Relaxed crystal structures

CrMnAlC (P63mc), relaxed in PBEsol:
{"group": "P6_3mc", "cell": {"a": 2.833, "c": 12.411}, "sites": [["Cr", "2b", "1/3", "2/3", 0.085], ["Mn", "2b", "1/3", "2/3", 0.4178], ["Al", "2b", "1/3", "2/3", 0.7511], ["C", "2a", 0, 0, -0.0011]]}
